Relaxed structures from a DFT study of an adlayer of CH3C on Mo/Si-terminated tetragonal MoSi2(110)

They can include metastable forms and reference structures, such as a clean host or a free molecule. Learned potentials proposed many of the starting structures, and made any amorphous part.

A slab (C2H3Mo28Si56), relaxed in rev-vdW-DF2 with the first 42 atoms held:
89
Lattice="12.0174 0 0 -6.0044 10.4182 0 0 0 25" pbc="T T F"
Si 10.746 0.245 6
Mo 8.155 0.744 6
Si 5.564 1.243 6
Si 3.021 1.733 6
Mo 0.43 2.232 6
Si 9.857 2.732 6
Si 7.314 3.222 6
Mo 4.723 3.721 6
Si 2.132 4.22 6
Si -0.411 4.71 6
Mo -3.002 5.209 6
Si 6.424 5.708 6
Si 3.881 6.198 6
Mo 1.29 6.697 6
Si -1.301 7.197 6
Si -3.844 7.686 6
Mo 5.583 8.186 6
Si 2.992 8.685 6
Si 0.449 9.175 6
Mo -2.142 9.674 6
Si -4.733 10.173 6
Mo 0 0 8.274
Si 9.426 0.499 8.274
Si 6.884 0.989 8.274
Mo 4.293 1.488 8.274
Si 1.702 1.988 8.274
Si -0.841 2.477 8.274
Mo 8.585 2.977 8.274
Si 5.994 3.476 8.274
Si 3.451 3.966 8.274
Mo 0.86 4.465 8.274
Si -1.731 4.964 8.274
Si 7.744 5.454 8.274
Mo 5.153 5.953 8.274
Si 2.562 6.452 8.274
Si 0.019 6.942 8.274
Mo -2.572 7.441 8.274
Si 6.854 7.941 8.274
Si 4.312 8.431 8.274
Mo 1.721 8.93 8.274
Si -0.871 9.429 8.274
Si -3.413 9.919 8.274
Mo 8.156 0.744 10.509
Mo 0.436 2.234 10.541
Mo 4.72 3.723 10.521
Mo 9.011 5.192 10.508
Mo 1.294 6.714 10.508
Mo 5.586 8.184 10.522
Mo -2.148 9.672 10.541
Si 10.755 0.244 10.573
Si 5.556 1.243 10.573
Si 3.014 1.74 10.582
Si 9.862 2.724 10.577
Si 7.309 3.217 10.561
Si 2.134 4.245 10.561
Si -0.417 4.721 10.558
Si 6.422 5.699 10.565
Si 3.884 6.207 10.565
Si -1.295 7.186 10.558
Si -3.845 7.662 10.56
Si 2.997 8.69 10.561
Si 0.444 9.182 10.578
Si -4.724 10.167 10.58
Mo 4.25 1.506 12.741
Mo 8.566 2.946 12.714
Mo 0.834 4.525 12.708
Mo 5.153 5.953 12.717
Mo -2.547 7.383 12.708
Mo 1.74 8.96 12.714
Mo -5.958 10.399 12.741
Si 9.441 0.486 12.793
Si 6.869 1.001 12.793
Si 1.669 2.226 12.815
Si 5.959 3.446 12.818
Si 3.473 4.009 12.846
Si -1.763 4.907 12.819
Si 7.768 5.438 12.813
Si 2.537 6.467 12.814
Si 0.052 7.001 12.821
Si 6.834 7.894 12.843
Si 4.348 8.46 12.819
Si -3.384 9.682 12.813
Si -0.838 2.5 12.881
Si -0.875 9.407 12.884
C 2.151 0.746 13.803
C 2.128 0.741 15.332
H 1.105 0.598 15.721
H 2.495 1.697 15.742
H -3.25 10.351 15.74

A slab (C2H3Mo28Si56), relaxed in rev-vdW-DF2 with the first 42 atoms held:
89
Lattice="12.0174 0 0 -6.0044 10.4182 0 0 0 25" pbc="T T F"
Si 10.746 0.245 6
Mo 8.155 0.744 6
Si 5.564 1.243 6
Si 3.021 1.733 6
Mo 0.43 2.232 6
Si 9.857 2.732 6
Si 7.314 3.222 6
Mo 4.723 3.721 6
Si 2.132 4.22 6
Si -0.411 4.71 6
Mo -3.002 5.209 6
Si 6.424 5.708 6
Si 3.881 6.198 6
Mo 1.29 6.697 6
Si -1.301 7.197 6
Si -3.844 7.686 6
Mo 5.583 8.186 6
Si 2.992 8.685 6
Si 0.449 9.175 6
Mo -2.142 9.674 6
Si -4.733 10.173 6
Mo 0 0 8.274
Si 9.426 0.499 8.274
Si 6.884 0.989 8.274
Mo 4.293 1.488 8.274
Si 1.702 1.988 8.274
Si -0.841 2.477 8.274
Mo 8.585 2.977 8.274
Si 5.994 3.476 8.274
Si 3.451 3.966 8.274
Mo 0.86 4.465 8.274
Si -1.731 4.964 8.274
Si 7.744 5.454 8.274
Mo 5.153 5.953 8.274
Si 2.562 6.452 8.274
Si 0.019 6.942 8.274
Mo -2.572 7.441 8.274
Si 6.854 7.941 8.274
Si 4.312 8.431 8.274
Mo 1.721 8.93 8.274
Si -0.871 9.429 8.274
Si -3.413 9.919 8.274
Si 10.759 0.242 10.539
Si 5.552 1.246 10.539
Mo 0.43 2.238 10.523
Mo 4.723 3.724 10.519
Mo -3.001 5.218 10.5
Mo 1.29 6.69 10.501
Mo 5.583 8.182 10.518
Mo -2.141 9.668 10.523
Mo 8.155 0.745 10.555
Si 3.014 1.734 10.569
Si 9.857 2.737 10.585
Si 7.315 3.228 10.585
Si 2.133 4.223 10.572
Si -0.415 4.713 10.565
Si 6.428 5.706 10.564
Si 3.878 6.2 10.564
Si -1.297 7.194 10.564
Si -3.844 7.684 10.572
Si 2.991 8.679 10.585
Si 0.449 9.17 10.585
Si -4.726 10.172 10.569
Mo 4.278 1.489 12.712
Mo 8.583 2.955 12.749
Mo 0.859 4.495 12.716
Mo 5.153 5.953 12.711
Mo -2.57 7.411 12.716
Mo 1.726 8.952 12.75
Mo -5.992 10.415 12.712
Si 9.538 0.477 12.811
Si 6.767 1.009 12.815
Si 1.662 2.001 12.842
Si 3.479 3.963 12.828
Si -1.767 4.937 12.795
Si 7.77 5.421 12.795
Si 2.536 6.485 12.796
Si 0.055 6.969 12.796
Si 6.828 7.942 12.826
Si -3.375 9.905 12.841
Si -0.798 2.479 12.863
Si 5.949 3.481 12.854
Si 4.357 8.423 12.853
Si -0.914 9.427 12.861
C 8.156 0.76 14.022
C 8.164 0.774 15.533
H 9.191 0.827 15.931
H 7.607 1.639 15.931
H 1.69 10.286 15.953

A slab (C8H12Mo28Si56), relaxed in rev-vdW-DF2 with the first 42 atoms held:
104
Lattice="12.0174 0 0 -6.0044 10.4182 0 0 0 25" pbc="T T F"
Si 10.746 0.245 6
Mo 8.155 0.744 6
Si 5.564 1.243 6
Si 3.021 1.733 6
Mo 0.43 2.232 6
Si 9.857 2.732 6
Si 7.314 3.222 6
Mo 4.723 3.721 6
Si 2.132 4.22 6
Si -0.411 4.71 6
Mo -3.002 5.209 6
Si 6.424 5.708 6
Si 3.881 6.198 6
Mo 1.29 6.697 6
Si -1.301 7.197 6
Si -3.844 7.686 6
Mo 5.583 8.186 6
Si 2.992 8.685 6
Si 0.449 9.175 6
Mo -2.142 9.674 6
Si -4.733 10.173 6
Mo 0 0 8.274
Si 9.426 0.499 8.274
Si 6.884 0.989 8.274
Mo 4.293 1.488 8.274
Si 1.702 1.988 8.274
Si -0.841 2.477 8.274
Mo 8.585 2.977 8.274
Si 5.994 3.476 8.274
Si 3.451 3.966 8.274
Mo 0.86 4.465 8.274
Si -1.731 4.964 8.274
Si 7.744 5.454 8.274
Mo 5.153 5.953 8.274
Si 2.562 6.452 8.274
Si 0.019 6.942 8.274
Mo -2.572 7.441 8.274
Si 6.854 7.941 8.274
Si 4.312 8.431 8.274
Mo 1.721 8.93 8.274
Si -0.871 9.429 8.274
Si -3.413 9.919 8.274
Mo 8.163 0.727 10.53
Mo 0.43 2.232 10.513
Si 7.327 3.209 10.537
Mo 4.72 3.698 10.53
Si 2.122 4.218 10.533
Si -0.404 4.714 10.537
Mo -2.991 5.225 10.544
Si 6.415 5.693 10.524
Mo 1.288 6.703 10.514
Mo -2.155 9.68 10.505
Si 10.736 0.252 10.59
Si 5.579 1.233 10.583
Si 3.02 1.741 10.566
Si 9.866 2.747 10.559
Si 3.867 6.174 10.559
Si -1.305 7.212 10.58
Si -3.851 7.699 10.588
Mo 5.581 8.198 10.552
Si 2.997 8.68 10.581
Si 0.442 9.177 10.57
Si -4.728 10.18 10.58
Mo 0.008 0.033 12.734
Mo 4.323 1.509 12.727
Mo 8.596 3.03 12.703
Mo 0.859 4.463 12.704
Mo 5.14 5.871 12.683
Mo -2.596 7.441 12.743
Mo 1.725 8.903 12.732
Si 9.452 0.735 12.818
Si 1.687 1.999 12.846
Si -0.81 2.493 12.826
Si 6.095 3.435 12.816
Si 3.347 3.989 12.823
Si -1.619 4.984 12.842
Si 7.679 5.435 12.816
Si 0.016 6.946 12.805
Si 6.754 7.736 12.819
Si 4.284 8.169 12.82
Si -0.861 9.451 12.791
Si -3.346 10.108 12.784
Si 6.927 1.016 12.874
Si 2.512 6.416 12.863
C -4.304 8.935 13.833
C 3.811 9.649 13.813
C 4.693 3.621 14.034
C -2.964 5.239 14.069
C 3.751 9.604 15.337
C -4.305 8.93 15.358
C 4.699 3.523 15.54
C -3.015 5.243 15.577
H 3.757 8.568 15.714
H 2.839 10.098 15.712
H 6.918 8.279 15.761
H -3.343 8.573 15.761
H -4.461 9.946 15.762
H 4.609 10.128 15.793
H 5.463 2.808 15.894
H 3.72 3.186 15.925
H 9.203 4.24 15.988
H 4.918 4.496 16.009
H 8.015 5.562 15.951
H -2.258 5.923 16.003

A slab (C8H12Mo28Si56), relaxed in rev-vdW-DF2 with the first 42 atoms held:
104
Lattice="12.0174 0 0 -6.0044 10.4182 0 0 0 25" pbc="T T F"
Si 10.746 0.245 6
Mo 8.155 0.744 6
Si 5.564 1.243 6
Si 3.021 1.733 6
Mo 0.43 2.232 6
Si 9.857 2.732 6
Si 7.314 3.222 6
Mo 4.723 3.721 6
Si 2.132 4.22 6
Si -0.411 4.71 6
Mo -3.002 5.209 6
Si 6.424 5.708 6
Si 3.881 6.198 6
Mo 1.29 6.697 6
Si -1.301 7.197 6
Si -3.844 7.686 6
Mo 5.583 8.186 6
Si 2.992 8.685 6
Si 0.449 9.175 6
Mo -2.142 9.674 6
Si -4.733 10.173 6
Mo 0 0 8.274
Si 9.426 0.499 8.274
Si 6.884 0.989 8.274
Mo 4.293 1.488 8.274
Si 1.702 1.988 8.274
Si -0.841 2.477 8.274
Mo 8.585 2.977 8.274
Si 5.994 3.476 8.274
Si 3.451 3.966 8.274
Mo 0.86 4.465 8.274
Si -1.731 4.964 8.274
Si 7.744 5.454 8.274
Mo 5.153 5.953 8.274
Si 2.562 6.452 8.274
Si 0.019 6.942 8.274
Mo -2.572 7.441 8.274
Si 6.854 7.941 8.274
Si 4.312 8.431 8.274
Mo 1.721 8.93 8.274
Si -0.871 9.429 8.274
Si -3.413 9.919 8.274
Mo 8.163 0.727 10.53
Mo 0.431 2.232 10.513
Si 7.327 3.209 10.538
Mo 4.72 3.698 10.53
Si 2.122 4.218 10.533
Si -0.404 4.714 10.537
Mo -2.991 5.225 10.544
Si 6.415 5.693 10.524
Mo 1.288 6.703 10.514
Mo -2.155 9.68 10.505
Si 10.736 0.252 10.59
Si 5.579 1.233 10.583
Si 3.02 1.741 10.566
Si 9.866 2.747 10.559
Si 3.867 6.174 10.559
Si -1.305 7.212 10.58
Si -3.851 7.699 10.588
Mo 5.581 8.198 10.552
Si 2.997 8.68 10.581
Si 0.442 9.177 10.57
Si -4.728 10.18 10.58
Mo 0.008 0.033 12.734
Mo 4.322 1.509 12.727
Mo 8.596 3.03 12.703
Mo 0.859 4.463 12.704
Mo 5.14 5.871 12.683
Mo -2.596 7.442 12.743
Mo 1.724 8.903 12.732
Si 9.452 0.735 12.818
Si 1.687 1.999 12.846
Si -0.81 2.493 12.826
Si 6.095 3.435 12.816
Si 3.347 3.989 12.823
Si -1.619 4.984 12.842
Si 7.679 5.434 12.816
Si 0.016 6.946 12.805
Si 6.754 7.736 12.819
Si 4.284 8.169 12.82
Si -0.861 9.451 12.791
Si -3.346 10.108 12.783
Si 6.927 1.016 12.874
Si 2.512 6.416 12.863
C -4.304 8.936 13.833
C 3.809 9.648 13.813
C 4.693 3.622 14.034
C -2.964 5.241 14.069
C 3.748 9.603 15.338
C -4.305 8.933 15.358
C 4.699 3.523 15.54
C -3.015 5.247 15.577
H 3.727 8.566 15.713
H 2.848 10.12 15.713
H 6.91 8.293 15.762
H -3.348 8.562 15.762
H -4.447 9.951 15.76
H 4.618 10.103 15.795
H 5.458 2.804 15.893
H 3.719 3.192 15.925
H 9.174 4.239 15.989
H 4.925 4.494 16.009
H 8.024 5.594 15.951
H -2.24 5.907 16.003

A slab (C8H12Mo28Si56), relaxed in rev-vdW-DF2 with the first 42 atoms held:
104
Lattice="12.0174 0 0 -6.0044 10.4182 0 0 0 25" pbc="T T F"
Si 10.746 0.245 6
Mo 8.155 0.744 6
Si 5.564 1.243 6
Si 3.021 1.733 6
Mo 0.43 2.232 6
Si 9.857 2.732 6
Si 7.314 3.222 6
Mo 4.723 3.721 6
Si 2.132 4.22 6
Si -0.411 4.71 6
Mo -3.002 5.209 6
Si 6.424 5.708 6
Si 3.881 6.198 6
Mo 1.29 6.697 6
Si -1.301 7.197 6
Si -3.844 7.686 6
Mo 5.583 8.186 6
Si 2.992 8.685 6
Si 0.449 9.175 6
Mo -2.142 9.674 6
Si -4.733 10.173 6
Mo 0 0 8.274
Si 9.426 0.499 8.274
Si 6.884 0.989 8.274
Mo 4.293 1.488 8.274
Si 1.702 1.988 8.274
Si -0.841 2.477 8.274
Mo 8.585 2.977 8.274
Si 5.994 3.476 8.274
Si 3.451 3.966 8.274
Mo 0.86 4.465 8.274
Si -1.731 4.964 8.274
Si 7.744 5.454 8.274
Mo 5.153 5.953 8.274
Si 2.562 6.452 8.274
Si 0.019 6.942 8.274
Mo -2.572 7.441 8.274
Si 6.854 7.941 8.274
Si 4.312 8.431 8.274
Mo 1.721 8.93 8.274
Si -0.871 9.429 8.274
Si -3.413 9.919 8.274
Si 10.756 0.245 10.536
Mo 8.153 0.736 10.532
Si 5.549 1.231 10.541
Mo 0.435 2.232 10.54
Mo 4.717 3.721 10.54
Si -0.396 4.722 10.541
Mo -3 5.218 10.532
Si 6.414 5.708 10.536
Mo 1.303 6.701 10.514
Mo 5.583 8.186 10.519
Mo -2.154 9.671 10.514
Si 3.008 1.719 10.566
Si 9.861 2.732 10.581
Si 7.309 3.221 10.581
Si 2.144 4.234 10.566
Si 3.877 6.21 10.57
Si -1.286 7.191 10.577
Si -3.851 7.668 10.568
Si 3 8.704 10.568
Si 0.435 9.181 10.577
Si -4.729 10.162 10.57
Mo 4.265 1.455 12.727
Mo 8.585 2.977 12.718
Mo 0.887 4.498 12.727
Mo 5.123 5.974 12.728
Mo -2.553 7.361 12.729
Mo 1.701 9.01 12.729
Mo -5.974 10.397 12.728
Si 9.534 0.534 12.792
Si 6.796 1.09 12.789
Si 1.644 2.164 12.813
Si 3.509 3.79 12.814
Si -1.643 4.864 12.79
Si 7.636 5.419 12.792
Si 2.539 6.725 12.773
Si -3.39 9.647 12.773
Si -0.816 2.485 12.901
Si 5.968 3.469 12.901
Si 0.034 6.997 12.861
Si 6.813 7.892 12.858
Si 4.353 8.479 12.858
Si -0.886 9.375 12.861
C 2.134 0.679 13.784
C 3.018 5.274 13.784
C 8.137 0.679 14.019
C -2.984 5.274 14.019
C 2.165 0.689 15.309
C 2.985 5.265 15.309
C 8.112 0.576 15.525
C -2.961 5.378 15.525
H 1.292 1.221 15.724
H 3.068 1.198 15.691
H 3.859 4.736 15.725
H 2.083 4.754 15.69
H 2.977 6.29 15.715
H -3.834 10.082 15.716
H 7.106 0.31 15.894
H -1.957 5.651 15.894
H 8.35 6.144 15.888
H 2.809 10.223 15.889
H 8.397 1.527 16.005
H 8.778 4.425 16.005

A slab (C8H12Mo28Si56), relaxed in rev-vdW-DF2 with the first 42 atoms held:
104
Lattice="12.0174 0 0 -6.0044 10.4182 0 0 0 25" pbc="T T F"
Si 10.746 0.245 6
Mo 8.155 0.744 6
Si 5.564 1.243 6
Si 3.021 1.733 6
Mo 0.43 2.232 6
Si 9.857 2.732 6
Si 7.314 3.222 6
Mo 4.723 3.721 6
Si 2.132 4.22 6
Si -0.411 4.71 6
Mo -3.002 5.209 6
Si 6.424 5.708 6
Si 3.881 6.198 6
Mo 1.29 6.697 6
Si -1.301 7.197 6
Si -3.844 7.686 6
Mo 5.583 8.186 6
Si 2.992 8.685 6
Si 0.449 9.175 6
Mo -2.142 9.674 6
Si -4.733 10.173 6
Mo 0 0 8.274
Si 9.426 0.499 8.274
Si 6.884 0.989 8.274
Mo 4.293 1.488 8.274
Si 1.702 1.988 8.274
Si -0.841 2.477 8.274
Mo 8.585 2.977 8.274
Si 5.994 3.476 8.274
Si 3.451 3.966 8.274
Mo 0.86 4.465 8.274
Si -1.731 4.964 8.274
Si 7.744 5.454 8.274
Mo 5.153 5.953 8.274
Si 2.562 6.452 8.274
Si 0.019 6.942 8.274
Mo -2.572 7.441 8.274
Si 6.854 7.941 8.274
Si 4.312 8.431 8.274
Mo 1.721 8.93 8.274
Si -0.871 9.429 8.274
Si -3.413 9.919 8.274
Si 10.756 0.245 10.536
Mo 8.153 0.736 10.532
Si 5.549 1.231 10.54
Mo 0.436 2.232 10.54
Mo 4.718 3.721 10.54
Si -0.396 4.723 10.541
Mo -3 5.218 10.532
Si 6.414 5.708 10.536
Mo 1.303 6.701 10.514
Mo 5.583 8.186 10.519
Mo -2.154 9.671 10.514
Si 3.008 1.72 10.566
Si 9.861 2.732 10.581
Si 7.309 3.221 10.581
Si 2.145 4.234 10.566
Si 3.877 6.21 10.57
Si -1.286 7.191 10.578
Si -3.851 7.668 10.568
Si 3 8.703 10.568
Si 0.435 9.181 10.578
Si -4.729 10.162 10.57
Mo 4.266 1.455 12.726
Mo 8.585 2.977 12.718
Mo 0.887 4.499 12.726
Mo 5.123 5.974 12.728
Mo -2.554 7.362 12.729
Mo 1.702 9.009 12.73
Mo -5.974 10.397 12.728
Si 9.533 0.535 12.791
Si 6.795 1.089 12.791
Si 1.643 2.164 12.814
Si 3.51 3.789 12.815
Si -1.642 4.864 12.791
Si 7.638 5.419 12.791
Si 2.54 6.724 12.772
Si -3.391 9.647 12.772
Si -0.816 2.485 12.901
Si 5.969 3.468 12.901
Si 0.035 6.997 12.861
Si 6.813 7.892 12.859
Si 4.353 8.48 12.859
Si -0.886 9.375 12.861
C 2.138 0.681 13.784
C 3.017 5.273 13.784
C 8.136 0.678 14.019
C -2.983 5.275 14.019
C 2.176 0.692 15.309
C 2.98 5.263 15.309
C 8.114 0.574 15.525
C -2.961 5.379 15.526
H 1.253 1.125 15.729
H 3.02 1.298 15.685
H 2.134 4.663 15.688
H 3.902 4.825 15.729
H 2.868 6.282 15.714
H -3.708 10.092 15.714
H 7.151 0.175 15.887
H -1.997 5.777 15.887
H 8.262 6.05 15.895
H 2.905 10.323 15.895
H 8.262 1.556 16.006
H 8.907 4.398 16.006

A slab (C14H21Mo28Si56), relaxed in rev-vdW-DF2 with the first 42 atoms held:
119
Lattice="12.0174 0 0 -6.0044 10.4182 0 0 0 25" pbc="T T F"
Si 10.746 0.245 6
Mo 8.155 0.744 6
Si 5.564 1.243 6
Si 3.021 1.733 6
Mo 0.43 2.232 6
Si 9.857 2.732 6
Si 7.314 3.222 6
Mo 4.723 3.721 6
Si 2.132 4.22 6
Si -0.411 4.71 6
Mo -3.002 5.209 6
Si 6.424 5.708 6
Si 3.881 6.198 6
Mo 1.29 6.697 6
Si -1.301 7.197 6
Si -3.844 7.686 6
Mo 5.583 8.186 6
Si 2.992 8.685 6
Si 0.449 9.175 6
Mo -2.142 9.674 6
Si -4.733 10.173 6
Mo 0 0 8.274
Si 9.426 0.499 8.274
Si 6.884 0.989 8.274
Mo 4.293 1.488 8.274
Si 1.702 1.988 8.274
Si -0.841 2.477 8.274
Mo 8.585 2.977 8.274
Si 5.994 3.476 8.274
Si 3.451 3.966 8.274
Mo 0.86 4.465 8.274
Si -1.731 4.964 8.274
Si 7.744 5.454 8.274
Mo 5.153 5.953 8.274
Si 2.562 6.452 8.274
Si 0.019 6.942 8.274
Mo -2.572 7.441 8.274
Si 6.854 7.941 8.274
Si 4.312 8.431 8.274
Mo 1.721 8.93 8.274
Si -0.871 9.429 8.274
Si -3.413 9.919 8.274
Mo 8.158 0.746 10.532
Si 3.031 1.733 10.541
Mo 0.428 2.22 10.536
Si 9.864 2.748 10.53
Si 7.321 3.228 10.525
Mo 4.718 3.707 10.533
Si 2.122 4.221 10.547
Si -0.401 4.71 10.546
Mo -2.998 5.224 10.533
Si 6.416 5.703 10.525
Si 3.874 6.183 10.53
Mo 1.292 6.713 10.536
Si -1.311 7.199 10.542
Mo 5.58 8.185 10.532
Mo -2.142 9.675 10.518
Si 10.737 0.242 10.593
Si 5.582 1.234 10.585
Si -3.862 7.697 10.588
Si 3.002 8.688 10.592
Si 0.442 9.183 10.591
Si -4.727 10.166 10.589
Mo 0.018 0.063 12.715
Mo 4.34 1.519 12.714
Mo 8.607 3.04 12.678
Mo 0.859 4.463 12.695
Mo 5.13 5.89 12.678
Mo -2.618 7.412 12.716
Mo 1.704 8.86 12.714
Si 9.469 0.696 12.826
Si 6.999 1.152 12.831
Si 1.782 1.995 12.834
Si -0.884 2.526 12.846
Si 6.081 3.485 12.822
Si 3.375 3.936 12.847
Si -1.656 4.989 12.847
Si 7.654 5.442 12.821
Si 2.608 6.397 12.848
Si -0.06 6.925 12.833
Si 6.738 7.771 12.839
Si 4.269 8.237 12.821
Si -0.92 9.26 12.809
Si -3.356 10.082 12.804
C 6.025 0.009 13.893
C -4.328 8.94 13.89
C 3.86 9.674 13.905
C 0.451 2.253 14.107
C 4.739 3.698 14.087
C -3.017 5.254 14.085
C 1.287 6.736 14.107
C 5.969 0.066 15.413
C -4.283 8.941 15.411
C 3.861 9.671 15.426
C 0.48 2.344 15.612
C 4.756 3.718 15.595
C 8.979 5.261 15.594
C 1.264 6.711 15.614
H 4.929 0.128 15.774
H 10.484 0.067 15.837
H 6.51 0.944 15.805
H -3.454 8.325 15.796
H 6.801 8.541 15.841
H 4.254 8.72 15.825
H 2.845 9.806 15.832
H -4.138 9.962 15.805
H 0.414 9.586 15.87
H 1.46 2.696 15.978
H 4.211 2.856 16.018
H -0.284 3.045 15.992
H 5.783 3.689 15.997
H 9.076 4.241 16.002
H 4.273 4.629 15.987
H 1.267 5.68 16.006
H 8.039 5.683 15.988
H -2.204 5.855 16.007
H 0.363 7.206 16.016
H 2.144 7.22 16.043
H 0.289 1.369 16.091

A slab (C14H21Mo28Si56), relaxed in rev-vdW-DF2 with the first 42 atoms held:
119
Lattice="12.0174 0 0 -6.0044 10.4182 0 0 0 25" pbc="T T F"
Si 10.746 0.245 6
Mo 8.155 0.744 6
Si 5.564 1.243 6
Si 3.021 1.733 6
Mo 0.43 2.232 6
Si 9.857 2.732 6
Si 7.314 3.222 6
Mo 4.723 3.721 6
Si 2.132 4.22 6
Si -0.411 4.71 6
Mo -3.002 5.209 6
Si 6.424 5.708 6
Si 3.881 6.198 6
Mo 1.29 6.697 6
Si -1.301 7.197 6
Si -3.844 7.686 6
Mo 5.583 8.186 6
Si 2.992 8.685 6
Si 0.449 9.175 6
Mo -2.142 9.674 6
Si -4.733 10.173 6
Mo 0 0 8.274
Si 9.426 0.499 8.274
Si 6.884 0.989 8.274
Mo 4.293 1.488 8.274
Si 1.702 1.988 8.274
Si -0.841 2.477 8.274
Mo 8.585 2.977 8.274
Si 5.994 3.476 8.274
Si 3.451 3.966 8.274
Mo 0.86 4.465 8.274
Si -1.731 4.964 8.274
Si 7.744 5.454 8.274
Mo 5.153 5.953 8.274
Si 2.562 6.452 8.274
Si 0.019 6.942 8.274
Mo -2.572 7.441 8.274
Si 6.854 7.941 8.274
Si 4.312 8.431 8.274
Mo 1.721 8.93 8.274
Si -0.871 9.429 8.274
Si -3.413 9.919 8.274
Mo 8.162 0.749 10.537
Mo 0.43 2.224 10.535
Si 7.323 3.223 10.52
Mo 4.723 3.716 10.531
Si 2.125 4.229 10.533
Mo -3.002 5.209 10.52
Si 3.888 6.189 10.532
Mo 1.29 6.702 10.531
Si -1.309 7.195 10.521
Mo 5.583 8.194 10.536
Mo -2.148 9.669 10.537
Si 10.74 0.235 10.575
Si 5.568 1.233 10.579
Si 3.018 1.736 10.588
Si 9.879 2.74 10.557
Si -0.417 4.713 10.571
Si 6.43 5.705 10.571
Si -3.865 7.678 10.557
Si 2.995 8.682 10.588
Si 0.446 9.185 10.58
Si -4.727 10.183 10.573
Mo 4.316 1.568 12.71
Mo 8.638 2.964 12.698
Mo 0.839 4.543 12.699
Mo 5.174 5.876 12.698
Mo -2.625 7.453 12.7
Mo 1.697 8.852 12.713
Mo 0.001 0 12.752
Si 9.407 0.633 12.819
Si 6.929 1.145 12.799
Si 1.758 2.238 12.796
Si -0.812 2.339 12.832
Si 6.068 3.421 12.827
Si -1.714 5.164 12.798
Si 7.726 5.253 12.796
Si 2.608 6.391 12.847
Si -0.056 7 12.832
Si 6.821 8.077 12.834
Si 4.253 8.181 12.797
Si -0.92 9.277 12.804
Si -3.4 9.782 12.812
Si 3.405 4.028 12.85
C 2.133 0.791 13.859
C -1.273 3.765 13.893
C 7.291 6.652 13.893
C 3.887 9.627 13.864
C 0.011 10.415 13.912
C 4.744 3.701 14.102
C 1.271 6.708 14.103
C 6.026 0.003 15.433
C 1.972 0.722 15.369
C -1.329 3.754 15.412
C 7.354 6.662 15.411
C 4.047 9.684 15.376
C 4.763 3.715 15.611
C 1.265 6.678 15.612
H 1.151 0.046 15.666
H 10.675 0.122 15.691
H 2.886 0.33 15.848
H 6.983 0.388 15.822
H 5.235 0.65 15.846
H 1.753 1.714 15.799
H 9.913 3.062 15.783
H -0.365 3.429 15.84
H -1.557 4.755 15.814
H 7.694 5.69 15.807
H 6.362 6.874 15.847
H -3.969 7.435 15.781
H 4.516 8.767 15.768
H -0.129 9.41 15.845
H 3.071 9.806 15.874
H 4.003 3.034 16.031
H 5.743 3.405 16.014
H 4.547 4.721 16.011
H 1.601 5.701 15.999
H 0.258 6.864 16.025
H 1.941 7.441 16.035

A slab (C14H21Mo28Si56), relaxed in rev-vdW-DF2 with the first 42 atoms held:
119
Lattice="12.0174 0 0 -6.0044 10.4182 0 0 0 25" pbc="T T F"
Si 10.746 0.245 6
Mo 8.155 0.744 6
Si 5.564 1.243 6
Si 3.021 1.733 6
Mo 0.43 2.232 6
Si 9.857 2.732 6
Si 7.314 3.222 6
Mo 4.723 3.721 6
Si 2.132 4.22 6
Si -0.411 4.71 6
Mo -3.002 5.209 6
Si 6.424 5.708 6
Si 3.881 6.198 6
Mo 1.29 6.697 6
Si -1.301 7.197 6
Si -3.844 7.686 6
Mo 5.583 8.186 6
Si 2.992 8.685 6
Si 0.449 9.175 6
Mo -2.142 9.674 6
Si -4.733 10.173 6
Mo 0 0 8.274
Si 9.426 0.499 8.274
Si 6.884 0.989 8.274
Mo 4.293 1.488 8.274
Si 1.702 1.988 8.274
Si -0.841 2.477 8.274
Mo 8.585 2.977 8.274
Si 5.994 3.476 8.274
Si 3.451 3.966 8.274
Mo 0.86 4.465 8.274
Si -1.731 4.964 8.274
Si 7.744 5.454 8.274
Mo 5.153 5.953 8.274
Si 2.562 6.452 8.274
Si 0.019 6.942 8.274
Mo -2.572 7.441 8.274
Si 6.854 7.941 8.274
Si 4.312 8.431 8.274
Mo 1.721 8.93 8.274
Si -0.871 9.429 8.274
Si -3.413 9.919 8.274
Mo 8.155 0.746 10.531
Mo 0.431 2.235 10.531
Mo 4.723 3.723 10.531
Mo -3.002 5.211 10.531
Mo 1.291 6.699 10.531
Mo 5.583 8.188 10.531
Mo -2.141 9.676 10.531
Si 10.75 0.245 10.553
Si 5.56 1.246 10.552
Si 3.026 1.734 10.553
Si 9.853 2.735 10.552
Si 7.318 3.222 10.553
Si 2.128 4.223 10.552
Si -0.407 4.71 10.553
Si 6.421 5.711 10.552
Si 3.886 6.199 10.553
Si -1.304 7.199 10.552
Si -3.839 7.687 10.553
Si 2.988 8.688 10.552
Si 0.453 9.175 10.553
Si -4.737 10.176 10.552
Mo 4.292 1.484 12.7
Mo 8.585 2.972 12.699
Mo 0.86 4.46 12.699
Mo 5.152 5.949 12.699
Mo -2.572 7.437 12.7
Mo 1.72 8.925 12.699
Mo 6.012 10.413 12.699
Si 9.474 0.482 12.843
Si 6.832 0.989 12.839
Si 1.749 1.971 12.843
Si -0.893 2.478 12.839
Si 6.042 3.459 12.843
Si 3.399 3.966 12.839
Si -1.683 4.947 12.843
Si 7.692 5.454 12.839
Si 2.61 6.436 12.843
Si -0.033 6.943 12.839
Si 6.902 7.924 12.843
Si 4.26 8.431 12.839
Si -0.822 9.412 12.843
Si -3.465 9.92 12.839
C 8.16 0.783 14.115
C 0.436 2.273 14.115
C 4.728 3.761 14.115
C -2.997 5.248 14.115
C 1.296 6.738 14.115
C 5.588 8.226 14.115
C -2.137 9.713 14.115
C 8.159 0.83 15.622
C 0.438 2.322 15.621
C 4.729 3.81 15.621
C -2.998 5.294 15.621
C 1.297 6.786 15.621
C 5.587 8.274 15.621
C -2.137 9.761 15.621
H 3.098 0.036 16.005
H 9.133 1.167 16.019
H 7.387 1.521 16.004
H 1.413 2.658 16.016
H -0.332 3.015 16.005
H 5.707 4.136 16.017
H 3.965 4.51 16.005
H -2.021 5.622 16.018
H 8.254 5.992 16.005
H 2.269 7.131 16.016
H 0.522 7.472 16.005
H 6.563 8.605 16.019
H 4.82 8.971 16.003
H -1.162 10.095 16.018
H 0.232 1.333 16.063
H 4.514 2.821 16.062
H 8.806 4.305 16.06
H 1.101 5.795 16.062
H 5.375 7.285 16.062
H -2.344 8.771 16.061
H 1.949 10.257 16.061
